Relaxed structures from a DFT study of an adlayer of acac on Al/Rh-terminated RhAl(110)

They can include metastable forms and reference structures, such as a clean host or a free molecule. Learned potentials proposed many of the starting structures, and made any amorphous part.

A slab (Al32C5H7O2Rh32), relaxed in rev-vdW-DF2 with the first 32 atoms held:
78
Lattice="10.3569 0 0 -3.4523 9.7646 0 0 0 27.5" pbc="T T F"
Rh 0.863 1.221 6
Al 3.452 1.221 6
Rh 6.042 1.221 6
Al 8.631 1.221 6
Al 0 3.662 6
Rh 2.589 3.662 6
Al 5.178 3.662 6
Rh 7.768 3.662 6
Rh -0.863 6.103 6
Al 1.726 6.103 6
Rh 4.315 6.103 6
Al 6.905 6.103 6
Al -1.726 8.544 6
Rh 0.863 8.544 6
Al 3.452 8.544 6
Rh 6.042 8.544 6
Al 0 0 8.114
Rh 2.589 0 8.114
Al 5.178 0 8.114
Rh 7.768 0 8.114
Rh -0.863 2.441 8.114
Al 1.726 2.441 8.114
Rh 4.315 2.441 8.114
Al 6.905 2.441 8.114
Al -1.726 4.882 8.114
Rh 0.863 4.882 8.114
Al 3.452 4.882 8.114
Rh 6.042 4.882 8.114
Rh -2.589 7.324 8.114
Al 0 7.324 8.114
Rh 2.589 7.324 8.114
Al 5.179 7.324 8.114
Rh 0.864 1.22 10.172
Al 3.456 1.214 10.239
Rh 6.041 1.22 10.243
Al 8.627 1.23 10.236
Al 0.002 3.668 10.235
Rh 2.586 3.664 10.174
Al 5.187 3.66 10.238
Rh 7.765 3.658 10.206
Rh -0.863 6.104 10.185
Al 1.721 6.099 10.235
Rh 4.316 6.103 10.172
Al 6.909 6.105 10.235
Al -1.727 8.54 10.235
Rh 0.865 8.547 10.203
Al 3.443 8.544 10.236
Rh 6.046 8.541 10.172
Rh -0.841 2.452 12.228
Rh 4.295 2.459 12.218
Rh 6.045 4.903 12.23
Rh 2.585 7.3 12.228
Rh 7.763 7.328 12.249
Rh 4.343 9.746 12.209
Rh -0.879 9.754 12.231
Rh 0.867 4.88 12.252
Al 0.005 0 12.413
Al 1.723 2.443 12.415
Al -1.715 4.9 12.432
Al 3.449 4.886 12.415
Al -0.011 7.31 12.438
Al 5.18 7.319 12.412
Al 1.702 9.744 12.629
Al 6.913 2.463 12.65
O 5.351 0.132 14.441
O 6.968 2.416 14.48
H 2.463 7.495 15.437
C 2.514 9.61 15.532
C 7.356 1.925 15.601
H 9.277 2.816 15.728
C 6.909 0.7 16.122
C 2.178 8.289 16.153
C 8.366 2.744 16.348
H 1.089 8.209 16.287
H 7.988 3.771 16.467
H 7.334 0.385 17.074
H 2.689 8.123 17.108
H 8.619 2.321 17.327

A slab (Al32C5H7O2Rh32), relaxed in rev-vdW-DF2 with the first 32 atoms held:
78
Lattice="10.3569 0 0 -3.4523 9.7646 0 0 0 27.5" pbc="T T F"
Rh 0.863 1.221 6
Al 3.452 1.221 6
Rh 6.042 1.221 6
Al 8.631 1.221 6
Al 0 3.662 6
Rh 2.589 3.662 6
Al 5.178 3.662 6
Rh 7.768 3.662 6
Rh -0.863 6.103 6
Al 1.726 6.103 6
Rh 4.315 6.103 6
Al 6.905 6.103 6
Al -1.726 8.544 6
Rh 0.863 8.544 6
Al 3.452 8.544 6
Rh 6.042 8.544 6
Al 0 0 8.114
Rh 2.589 0 8.114
Al 5.178 0 8.114
Rh 7.768 0 8.114
Rh -0.863 2.441 8.114
Al 1.726 2.441 8.114
Rh 4.315 2.441 8.114
Al 6.905 2.441 8.114
Al -1.726 4.882 8.114
Rh 0.863 4.882 8.114
Al 3.452 4.882 8.114
Rh 6.042 4.882 8.114
Rh -2.589 7.324 8.114
Al 0 7.324 8.114
Rh 2.589 7.324 8.114
Al 5.179 7.324 8.114
Rh 0.87 1.216 10.173
Al 3.444 1.216 10.233
Rh 6.039 1.224 10.188
Al 8.631 1.222 10.235
Al -0.003 3.663 10.237
Rh 2.583 3.663 10.172
Al 5.17 3.653 10.232
Rh -0.879 6.104 10.225
Al 1.723 6.108 10.232
Rh 4.313 6.105 10.181
Al 6.908 6.103 10.245
Al 3.449 8.548 10.239
Rh 6.043 8.543 10.184
Al -1.726 8.55 10.249
Rh 0.864 8.553 10.179
Rh 7.757 3.669 10.259
Rh 7.758 0.007 12.246
Rh -0.839 2.426 12.224
Rh 4.28 2.426 12.223
Rh 0.862 4.898 12.231
Rh 5.918 4.938 12.22
Rh 2.583 7.336 12.247
Rh 7.705 7.369 12.248
Rh 2.593 0.008 12.257
Al -0.001 0.019 12.431
Al 1.719 2.446 12.435
Al 3.396 4.885 12.417
Al 0.028 7.358 12.381
Al 5.135 7.36 12.422
Al 5.176 0.006 12.459
Al 6.894 2.388 12.467
Al -1.702 4.849 12.587
O 7.048 3.623 13.922
O -1.828 5.848 14.183
H 4.866 2.689 15.099
C 6.676 3.8 15.175
C 7.997 5.891 15.37
H -2.298 8.003 15.617
H 6.248 1.789 15.73
C 5.76 2.779 15.748
C 7.137 4.908 15.882
C -1.998 7.099 16.173
H -0.903 7.153 16.285
H 5.457 3.022 16.773
H 6.784 5.034 16.905
H -2.471 7.103 17.162

A slab (Al32C5H7O2Rh32), relaxed in rev-vdW-DF2 with the first 32 atoms held:
78
Lattice="10.3569 0 0 -3.4523 9.7646 0 0 0 27.5" pbc="T T F"
Rh 0.863 1.221 6
Al 3.452 1.221 6
Rh 6.042 1.221 6
Al 8.631 1.221 6
Al 0 3.662 6
Rh 2.589 3.662 6
Al 5.178 3.662 6
Rh 7.768 3.662 6
Rh -0.863 6.103 6
Al 1.726 6.103 6
Rh 4.315 6.103 6
Al 6.905 6.103 6
Al -1.726 8.544 6
Rh 0.863 8.544 6
Al 3.452 8.544 6
Rh 6.042 8.544 6
Al 0 0 8.114
Rh 2.589 0 8.114
Al 5.178 0 8.114
Rh 7.768 0 8.114
Rh -0.863 2.441 8.114
Al 1.726 2.441 8.114
Rh 4.315 2.441 8.114
Al 6.905 2.441 8.114
Al -1.726 4.882 8.114
Rh 0.863 4.882 8.114
Al 3.452 4.882 8.114
Rh 6.042 4.882 8.114
Rh -2.589 7.324 8.114
Al 0 7.324 8.114
Rh 2.589 7.324 8.114
Al 5.179 7.324 8.114
Rh 0.862 1.221 10.172
Al 3.456 1.212 10.236
Rh 6.042 1.22 10.24
Al 8.626 1.227 10.239
Al 0 3.666 10.236
Rh 2.584 3.665 10.172
Al 5.188 3.661 10.236
Rh 7.766 3.658 10.204
Rh -0.863 6.103 10.185
Al 1.722 6.101 10.235
Rh 4.315 6.103 10.172
Al 6.91 6.106 10.235
Al -1.728 8.538 10.235
Rh 0.865 8.547 10.204
Al 3.445 8.546 10.239
Rh 6.046 8.541 10.174
Rh -0.847 2.45 12.231
Rh 4.291 2.458 12.208
Rh 0.869 4.878 12.249
Rh 6.046 4.904 12.228
Rh 2.585 7.305 12.23
Rh -0.883 9.753 12.228
Rh 4.336 9.751 12.218
Rh 7.764 7.325 12.252
Al 1.722 2.441 12.411
Al -1.715 4.895 12.434
Al 3.451 4.886 12.412
Al -0.009 7.308 12.434
Al 5.182 7.32 12.414
Al -3.448 9.763 12.414
Al 1.718 9.741 12.649
Al 6.922 2.456 12.66
O 5.204 0.125 14.476
O 6.826 2.423 14.491
H -0.72 9.634 15.424
C 4.693 0.664 15.527
H 6.301 4.809 15.54
C 6.157 2.695 15.555
C 5.136 1.88 16.067
C 6.519 3.979 16.237
C 0.107 9.68 16.158
H 0.41 8.64 16.348
H 7.604 4.005 16.421
H 4.645 2.221 16.978
H 3.202 0.38 17.085
H 5.974 4.134 17.175

A slab (Al32C5H7O2Rh32), relaxed in rev-vdW-DF2 with the first 32 atoms held:
78
Lattice="10.3569 0 0 -3.4523 9.7646 0 0 0 27.5" pbc="T T F"
Rh 0.863 1.221 6
Al 3.452 1.221 6
Rh 6.042 1.221 6
Al 8.631 1.221 6
Al 0 3.662 6
Rh 2.589 3.662 6
Al 5.178 3.662 6
Rh 7.768 3.662 6
Rh -0.863 6.103 6
Al 1.726 6.103 6
Rh 4.315 6.103 6
Al 6.905 6.103 6
Al -1.726 8.544 6
Rh 0.863 8.544 6
Al 3.452 8.544 6
Rh 6.042 8.544 6
Al 0 0 8.114
Rh 2.589 0 8.114
Al 5.178 0 8.114
Rh 7.768 0 8.114
Rh -0.863 2.441 8.114
Al 1.726 2.441 8.114
Rh 4.315 2.441 8.114
Al 6.905 2.441 8.114
Al -1.726 4.882 8.114
Rh 0.863 4.882 8.114
Al 3.452 4.882 8.114
Rh 6.042 4.882 8.114
Rh -2.589 7.324 8.114
Al 0 7.324 8.114
Rh 2.589 7.324 8.114
Al 5.179 7.324 8.114
Al 3.451 1.222 10.237
Rh 6.039 1.224 10.178
Al 8.633 1.215 10.25
Al 0.007 3.668 10.234
Rh 2.585 3.663 10.194
Al 5.176 3.664 10.237
Rh 7.771 3.656 10.184
Rh -0.868 6.108 10.17
Al 1.73 6.116 10.232
Rh 4.31 6.099 10.181
Al 6.897 6.101 10.232
Al -1.732 8.548 10.236
Rh 0.867 8.542 10.173
Al 3.445 8.54 10.238
Rh 6.039 8.553 10.215
Rh 0.853 1.229 10.258
Rh 7.718 0.003 12.229
Rh 4.317 2.452 12.246
Rh 9.42 2.524 12.235
Rh 0.862 4.933 12.214
Rh 6.033 4.879 12.246
Rh 7.757 7.312 12.228
Rh -0.855 9.75 12.223
Rh 2.583 7.326 12.256
Al 6.874 2.45 12.42
Al 8.609 4.925 12.406
Al -0.003 7.337 12.429
Al 5.154 7.29 12.407
Al 1.707 9.761 12.433
Al 1.79 2.471 12.479
Al 3.454 4.896 12.453
Al 6.907 9.737 12.611
O 0.761 2.114 13.999
O 6.325 9.572 14.374
H 0.723 4.526 15.09
C 0.462 2.419 15.236
C 9.547 0.309 15.537
C 1.007 3.699 15.769
H 2.109 3.663 15.759
H 4.236 9.125 15.936
C -0.326 1.553 15.988
C 5.222 9.234 16.421
H 5.646 8.221 16.501
H 0.655 3.911 16.786
H -0.579 1.851 17.004
H 5.092 9.665 17.42

A slab (Al32C5H7O2Rh32), relaxed in rev-vdW-DF2 with the first 32 atoms held:
78
Lattice="10.3569 0 0 -3.4523 9.7646 0 0 0 27.5" pbc="T T F"
Rh 0.863 1.221 6
Al 3.452 1.221 6
Rh 6.042 1.221 6
Al 8.631 1.221 6
Al 0 3.662 6
Rh 2.589 3.662 6
Al 5.178 3.662 6
Rh 7.768 3.662 6
Rh -0.863 6.103 6
Al 1.726 6.103 6
Rh 4.315 6.103 6
Al 6.905 6.103 6
Al -1.726 8.544 6
Rh 0.863 8.544 6
Al 3.452 8.544 6
Rh 6.042 8.544 6
Al 0 0 8.114
Rh 2.589 0 8.114
Al 5.178 0 8.114
Rh 7.768 0 8.114
Rh -0.863 2.441 8.114
Al 1.726 2.441 8.114
Rh 4.315 2.441 8.114
Al 6.905 2.441 8.114
Al -1.726 4.882 8.114
Rh 0.863 4.882 8.114
Al 3.452 4.882 8.114
Rh 6.042 4.882 8.114
Rh -2.589 7.324 8.114
Al 0 7.324 8.114
Rh 2.589 7.324 8.114
Al 5.179 7.324 8.114
Rh 0.867 1.218 10.174
Al 3.45 1.215 10.235
Rh 6.044 1.224 10.204
Al 8.623 1.223 10.239
Al -0.004 3.669 10.239
Rh 2.589 3.662 10.172
Al 5.182 3.653 10.236
Rh 7.768 3.662 10.242
Rh -0.865 6.1 10.205
Al 1.727 6.108 10.235
Rh 4.311 6.106 10.172
Al 6.914 6.103 10.236
Al -1.721 8.548 10.235
Rh 0.863 8.544 10.185
Al 3.448 8.543 10.236
Rh 6.041 8.545 10.172
Rh -0.843 2.427 12.218
Rh 4.295 2.43 12.228
Rh 0.88 4.893 12.23
Rh 6.015 4.902 12.207
Rh -2.586 7.348 12.228
Rh 2.595 7.32 12.249
Rh 4.31 9.747 12.232
Rh 2.585 0.003 12.252
Al 1.73 2.44 12.414
Al 3.448 4.882 12.411
Al 0.012 7.339 12.434
Al 5.177 7.329 12.412
Al 1.716 9.75 12.436
Al -3.45 9.762 12.415
Al 6.897 2.418 12.65
Al -1.705 4.899 12.645
O 6.895 2.565 14.475
O 8.525 4.848 14.471
H 4.475 2.274 15.53
C 7.884 5.125 15.55
H -2.347 7.24 15.513
C 6.431 3.087 15.554
C 6.887 4.3 16.091
C 5.332 2.321 16.226
C -2.106 6.418 16.212
H 5.654 1.282 16.392
H -1.018 6.455 16.372
H 6.424 4.632 17.02
H 5.013 2.772 17.173
H 7.726 6.576 17.161

A slab (Al32C10H14O4Rh32), relaxed in rev-vdW-DF2 with the first 32 atoms held:
92
Lattice="10.3569 0 0 -3.4523 9.7646 0 0 0 27.5" pbc="T T F"
Rh 0.863 1.221 6
Al 3.452 1.221 6
Rh 6.042 1.221 6
Al 8.631 1.221 6
Al 0 3.662 6
Rh 2.589 3.662 6
Al 5.178 3.662 6
Rh 7.768 3.662 6
Rh -0.863 6.103 6
Al 1.726 6.103 6
Rh 4.315 6.103 6
Al 6.905 6.103 6
Al -1.726 8.544 6
Rh 0.863 8.544 6
Al 3.452 8.544 6
Rh 6.042 8.544 6
Al 0 0 8.114
Rh 2.589 0 8.114
Al 5.178 0 8.114
Rh 7.768 0 8.114
Rh -0.863 2.441 8.114
Al 1.726 2.441 8.114
Rh 4.315 2.441 8.114
Al 6.905 2.441 8.114
Al -1.726 4.882 8.114
Rh 0.863 4.882 8.114
Al 3.452 4.882 8.114
Rh 6.042 4.882 8.114
Rh -2.589 7.324 8.114
Al 0 7.324 8.114
Rh 2.589 7.324 8.114
Al 5.179 7.324 8.114
Rh 0.862 1.221 10.228
Al 3.451 1.218 10.225
Rh 6.041 1.221 10.228
Al 8.63 1.218 10.225
Al 0.008 3.666 10.225
Rh 2.58 3.663 10.188
Al 5.186 3.666 10.226
Rh 7.759 3.663 10.188
Rh -0.863 6.103 10.169
Al 1.727 6.105 10.22
Rh 4.315 6.103 10.169
Al 6.905 6.105 10.22
Al -1.734 8.539 10.227
Rh 0.871 8.544 10.192
Al 3.444 8.539 10.227
Rh 6.049 8.544 10.192
Rh 4.301 2.468 12.187
Rh 9.481 2.468 12.186
Rh 0.875 4.902 12.222
Rh 6.053 4.902 12.222
Rh 2.579 7.308 12.228
Rh 7.758 7.307 12.228
Rh -0.866 9.742 12.193
Rh 4.312 9.742 12.192
Al -1.714 4.902 12.409
Al 3.464 4.902 12.41
Al -0.01 7.304 12.414
Al 5.168 7.303 12.413
Al 1.734 2.464 12.609
Al 6.913 2.464 12.607
Al 1.724 9.735 12.626
Al 6.902 9.734 12.622
O 5.014 0.142 14.458
O 10.178 0.131 14.454
O 1.634 2.276 14.45
O 6.83 2.285 14.45
H 1.17 4.736 15.394
H 6.378 4.746 15.395
C 4.593 0.71 15.528
C 9.758 0.694 15.527
C 0.989 2.632 15.506
C 6.186 2.643 15.506
H -0.843 9.711 15.52
H 4.323 9.696 15.52
C -0.062 1.883 16.054
C 5.131 1.899 16.053
C 1.404 3.934 16.121
C 6.609 3.942 16.122
C 3.457 0.017 16.224
C 5.173 9.761 16.221
H 2.497 3.951 16.255
H 7.702 3.953 16.254
H 0.304 8.749 16.464
H 5.472 8.727 16.453
H -0.511 2.258 16.974
H 4.683 2.278 16.972
H 3.136 0.533 17.137
H 8.307 0.506 17.139
H 0.899 4.141 17.073
H 6.106 4.151 17.075

A slab (Al32C10H14O4Rh32), relaxed in rev-vdW-DF2 with the first 32 atoms held:
92
Lattice="10.3569 0 0 -3.4523 9.7646 0 0 0 27.5" pbc="T T F"
Rh 0.863 1.221 6
Al 3.452 1.221 6
Rh 6.042 1.221 6
Al 8.631 1.221 6
Al 0 3.662 6
Rh 2.589 3.662 6
Al 5.178 3.662 6
Rh 7.768 3.662 6
Rh -0.863 6.103 6
Al 1.726 6.103 6
Rh 4.315 6.103 6
Al 6.905 6.103 6
Al -1.726 8.544 6
Rh 0.863 8.544 6
Al 3.452 8.544 6
Rh 6.042 8.544 6
Al 0 0 8.114
Rh 2.589 0 8.114
Al 5.178 0 8.114
Rh 7.768 0 8.114
Rh -0.863 2.441 8.114
Al 1.726 2.441 8.114
Rh 4.315 2.441 8.114
Al 6.905 2.441 8.114
Al -1.726 4.882 8.114
Rh 0.863 4.882 8.114
Al 3.452 4.882 8.114
Rh 6.042 4.882 8.114
Rh -2.589 7.324 8.114
Al 0 7.324 8.114
Rh 2.589 7.324 8.114
Al 5.179 7.324 8.114
Rh 0.857 1.243 10.197
Al 3.461 1.22 10.209
Rh 6.049 1.21 10.181
Al 8.626 1.215 10.221
Al 5.18 3.669 10.21
Rh 7.779 3.66 10.168
Rh -0.836 6.094 10.206
Rh 4.305 6.093 10.195
Al 6.899 6.106 10.204
Al -1.729 8.532 10.21
Rh 0.855 8.542 10.217
Al 3.445 8.548 10.229
Rh 6.035 8.546 10.159
Al 0.006 3.672 10.265
Rh 2.553 3.686 10.274
Al 1.715 6.099 10.268
Rh 2.557 0.008 12.167
Rh 7.763 0.005 12.23
Rh 4.355 2.437 12.168
Rh 9.458 2.43 12.226
Rh 6.063 4.894 12.205
Rh 7.729 7.322 12.201
Rh 2.579 7.354 12.206
Al 6.904 2.447 12.376
Rh 0.746 4.944 12.446
Al 8.573 4.921 12.364
Al 5.174 7.342 12.409
Al 6.875 9.742 12.368
Al 1.787 2.398 12.523
Al 3.515 4.875 12.539
Al -0.053 7.36 12.64
Al 5.207 0.015 12.691
O 1.756 2.779 14.323
O 3.505 5.093 14.438
O -0.027 7.885 14.436
O 5.045 0.394 14.502
H 9.449 2.394 14.478
C 0.82 3.727 14.468
C 1.131 5.124 14.661
C 2.45 5.588 14.969
H -2.62 7.724 14.966
C -0.467 3.224 15.079
H 0.334 5.701 15.13
H -1.223 4.01 15.207
H 2.892 7.605 15.444
C -0.684 8.482 15.375
C 4.294 0.691 15.504
H 4.397 2.81 15.518
C -1.944 7.821 15.841
C -0.255 9.69 15.936
C 2.651 6.671 15.985
H -0.219 2.782 16.062
C 4.635 1.975 16.201
H -1.736 6.792 16.177
H 5.717 2.014 16.395
H 3.524 6.422 16.605
H 1.765 6.848 16.606
H -2.448 8.378 16.64
H 2.612 0.326 16.762
H 4.077 2.11 17.136

A slab (Al32C10H14O4Rh32), relaxed in rev-vdW-DF2 with the first 32 atoms held:
92
Lattice="10.3569 0 0 -3.4523 9.7646 0 0 0 27.5" pbc="T T F"
Rh 0.863 1.221 6
Al 3.452 1.221 6
Rh 6.042 1.221 6
Al 8.631 1.221 6
Al 0 3.662 6
Rh 2.589 3.662 6
Al 5.178 3.662 6
Rh 7.768 3.662 6
Rh -0.863 6.103 6
Al 1.726 6.103 6
Rh 4.315 6.103 6
Al 6.905 6.103 6
Al -1.726 8.544 6
Rh 0.863 8.544 6
Al 3.452 8.544 6
Rh 6.042 8.544 6
Al 0 0 8.114
Rh 2.589 0 8.114
Al 5.178 0 8.114
Rh 7.768 0 8.114
Rh -0.863 2.441 8.114
Al 1.726 2.441 8.114
Rh 4.315 2.441 8.114
Al 6.905 2.441 8.114
Al -1.726 4.882 8.114
Rh 0.863 4.882 8.114
Al 3.452 4.882 8.114
Rh 6.042 4.882 8.114
Rh -2.589 7.324 8.114
Al 0 7.324 8.114
Rh 2.589 7.324 8.114
Al 5.179 7.324 8.114
Rh 0.859 1.229 10.188
Al 3.454 1.223 10.225
Rh 6.044 1.214 10.192
Al 8.629 1.219 10.22
Al -0.002 3.653 10.225
Rh 2.588 3.663 10.228
Al 5.18 3.671 10.227
Rh 7.768 3.662 10.169
Rh -0.867 6.111 10.188
Al 1.728 6.105 10.225
Rh 4.317 6.096 10.192
Al 6.903 6.101 10.22
Al -1.728 8.536 10.225
Rh 0.862 8.545 10.228
Rh 6.042 8.544 10.169
Al 3.454 8.553 10.227
Rh 2.559 0.005 12.186
Rh 7.779 0.015 12.227
Rh 9.478 2.424 12.222
Rh 4.335 2.454 12.192
Rh 0.833 4.888 12.186
Rh 6.053 4.898 12.228
Rh 2.609 7.336 12.192
Rh 7.752 7.307 12.222
Al 6.919 2.458 12.413
Al 8.616 4.866 12.409
Al 5.194 7.34 12.413
Al 6.89 9.748 12.409
Al 5.206 0.013 12.625
Al 1.707 2.426 12.607
Al 3.48 4.895 12.625
Al -0.019 7.309 12.609
O 1.848 2.593 14.448
O 4.998 0.125 14.457
O 3.27 5.015 14.457
O 0.122 7.468 14.451
H -0.643 2.229 15.353
H -2.366 7.101 15.364
C 4.315 0.34 15.522
H 4.376 2.464 15.508
C 1.283 3.088 15.494
C 2.59 5.225 15.524
H 2.653 7.349 15.52
C -0.441 7.965 15.497
C 1.638 4.328 16.044
C -0.088 9.208 16.043
C 0.18 2.271 16.094
C -1.541 7.148 16.102
H 0.518 1.233 16.235
C 4.592 1.643 16.214
H -1.2 6.111 16.245
C 2.869 6.525 16.222
H 5.665 1.705 16.454
H 3.943 6.584 16.459
H -0.196 2.683 17.039
H 1.125 4.63 16.956
H -1.915 7.561 17.047
H -0.602 9.512 16.954
H 3.997 1.777 17.126
H 2.278 6.655 17.136

A slab (Al32C10H14O4Rh32), relaxed in rev-vdW-DF2 with the first 32 atoms held:
92
Lattice="10.3569 0 0 -3.4523 9.7646 0 0 0 27.5" pbc="T T F"
Rh 0.863 1.221 6
Al 3.452 1.221 6
Rh 6.042 1.221 6
Al 8.631 1.221 6
Al 0 3.662 6
Rh 2.589 3.662 6
Al 5.178 3.662 6
Rh 7.768 3.662 6
Rh -0.863 6.103 6
Al 1.726 6.103 6
Rh 4.315 6.103 6
Al 6.905 6.103 6
Al -1.726 8.544 6
Rh 0.863 8.544 6
Al 3.452 8.544 6
Rh 6.042 8.544 6
Al 0 0 8.114
Rh 2.589 0 8.114
Al 5.178 0 8.114
Rh 7.768 0 8.114
Rh -0.863 2.441 8.114
Al 1.726 2.441 8.114
Rh 4.315 2.441 8.114
Al 6.905 2.441 8.114
Al -1.726 4.882 8.114
Rh 0.863 4.882 8.114
Al 3.452 4.882 8.114
Rh 6.042 4.882 8.114
Rh -2.589 7.324 8.114
Al 0 7.324 8.114
Rh 2.589 7.324 8.114
Al 5.179 7.324 8.114
Rh 0.859 1.229 10.188
Al 3.454 1.223 10.225
Rh 6.044 1.214 10.192
Al 8.629 1.219 10.22
Al -0.002 3.653 10.225
Rh 2.588 3.663 10.228
Al 5.18 3.671 10.227
Rh 7.768 3.662 10.169
Rh -0.867 6.111 10.188
Al 1.728 6.105 10.225
Rh 4.317 6.096 10.192
Al 6.902 6.101 10.22
Al -1.728 8.536 10.225
Rh 0.862 8.545 10.228
Rh 6.041 8.544 10.168
Al 3.454 8.554 10.227
Rh 2.559 0.005 12.186
Rh 7.779 0.015 12.228
Rh 9.478 2.424 12.222
Rh 4.336 2.453 12.193
Rh 0.832 4.888 12.186
Rh 6.053 4.897 12.228
Rh 2.609 7.336 12.192
Rh 7.752 7.307 12.222
Al 6.919 2.458 12.414
Al 8.615 4.865 12.41
Al 5.193 7.34 12.413
Al 6.89 9.748 12.41
Al 5.205 0.013 12.626
Al 1.707 2.426 12.606
Al 3.48 4.895 12.623
Al -0.019 7.309 12.608
O 1.852 2.591 14.446
O 4.998 0.121 14.459
O 3.266 5.018 14.454
O 0.122 7.463 14.45
H -0.634 2.215 15.369
H -2.363 7.091 15.376
C 4.318 0.332 15.525
H 4.381 2.456 15.521
C 1.29 3.082 15.496
C 2.588 5.224 15.523
H 2.649 7.348 15.52
C -0.438 7.957 15.499
C 1.642 4.323 16.045
C -0.085 9.199 16.046
C 0.196 2.257 16.102
C -1.532 7.135 16.108
H 0.539 1.22 16.235
C 4.598 1.632 16.222
H -1.189 6.098 16.244
C 2.867 6.524 16.221
H 5.672 1.691 16.459
H 3.941 6.584 16.458
H 1.131 4.623 16.96
H -0.596 9.501 16.961
H 4.007 1.763 17.137
H -0.173 2.663 17.053
H 2.276 6.653 17.137
H -1.9 7.543 17.058

A slab (Al32C15H21O6Rh32), relaxed in rev-vdW-DF2 with the first 32 atoms held:
106
Lattice="10.3569 0 0 -3.4523 9.7646 0 0 0 27.5" pbc="T T F"
Rh 0.863 1.221 6
Al 3.452 1.221 6
Rh 6.042 1.221 6
Al 8.631 1.221 6
Al 0 3.662 6
Rh 2.589 3.662 6
Al 5.178 3.662 6
Rh 7.768 3.662 6
Rh -0.863 6.103 6
Al 1.726 6.103 6
Rh 4.315 6.103 6
Al 6.905 6.103 6
Al -1.726 8.544 6
Rh 0.863 8.544 6
Al 3.452 8.544 6
Rh 6.042 8.544 6
Al 0 0 8.114
Rh 2.589 0 8.114
Al 5.178 0 8.114
Rh 7.768 0 8.114
Rh -0.863 2.441 8.114
Al 1.726 2.441 8.114
Rh 4.315 2.441 8.114
Al 6.905 2.441 8.114
Al -1.726 4.882 8.114
Rh 0.863 4.882 8.114
Al 3.452 4.882 8.114
Rh 6.042 4.882 8.114
Rh -2.589 7.324 8.114
Al 0 7.324 8.114
Rh 2.589 7.324 8.114
Al 5.179 7.324 8.114
Rh 0.867 1.228 10.176
Al 3.455 1.221 10.207
Rh 6.056 1.205 10.186
Al 8.634 1.222 10.223
Al 0 3.656 10.211
Rh 2.59 3.661 10.216
Al 5.18 3.673 10.224
Rh 7.754 3.667 10.173
Rh -0.859 6.108 10.174
Al 1.727 6.096 10.22
Al 6.902 6.101 10.223
Al -1.722 8.537 10.203
Rh 0.863 8.544 10.219
Al 3.453 8.538 10.226
Rh 6.019 8.534 10.213
Rh 4.342 6.091 10.259
Rh 7.719 0.056 12.232
Rh -0.84 2.433 12.219
Rh 4.339 2.437 12.171
Rh 0.834 4.866 12.2
Rh -2.577 7.334 12.18
Rh 2.589 7.295 12.184
Rh -0.868 9.751 12.173
Al 0.02 0.017 12.313
Rh 6.175 4.813 12.262
Al 6.947 2.442 12.386
Al -1.666 4.855 12.366
Al 5.176 0.008 12.509
Al 1.713 2.434 12.584
Al 3.396 4.852 12.557
Al 5.169 7.355 12.645
Al -0.005 7.298 12.665
O 5.649 6.049 14.011
O 4.777 8.478 14.188
O 1.537 9.626 14.339
O 1.88 2.08 14.41
O 3.27 4.552 14.423
O -0.146 7.353 14.531
H 4.357 2.292 15.22
H 2.423 6.903 15.172
H 7.543 4.681 15.341
C 5.984 6.131 15.261
C 2.487 4.79 15.42
C 5.037 8.393 15.448
C 4.447 0.187 15.457
C 1.461 2.513 15.545
H 5.922 4.055 15.645
H -0.344 1.467 15.74
C -0.265 7.806 15.72
H 7.919 0.662 15.76
C 6.589 4.906 15.853
C 4.726 1.569 15.97
C 1.681 3.812 16.023
C 2.519 6.172 15.996
C 5.722 7.295 15.996
H 5.813 1.722 16.054
C 0.205 9.053 16.181
H 1.063 0.555 16.306
C 0.6 1.554 16.307
C 4.488 9.479 16.318
H -2.106 7.047 16.45
H -0.776 5.874 16.485
H 3.496 6.344 16.471
H 3.445 9.224 16.577
H 1.729 6.336 16.738
C -1.033 6.928 16.669
H 4.246 1.771 16.936
H 1.173 4.092 16.947
H 6.761 4.999 16.933
H 5.941 7.298 17.065
H -0.089 9.345 17.19
H 0.384 1.881 17.333
H 5.056 9.591 17.251
H -0.857 7.187 17.722
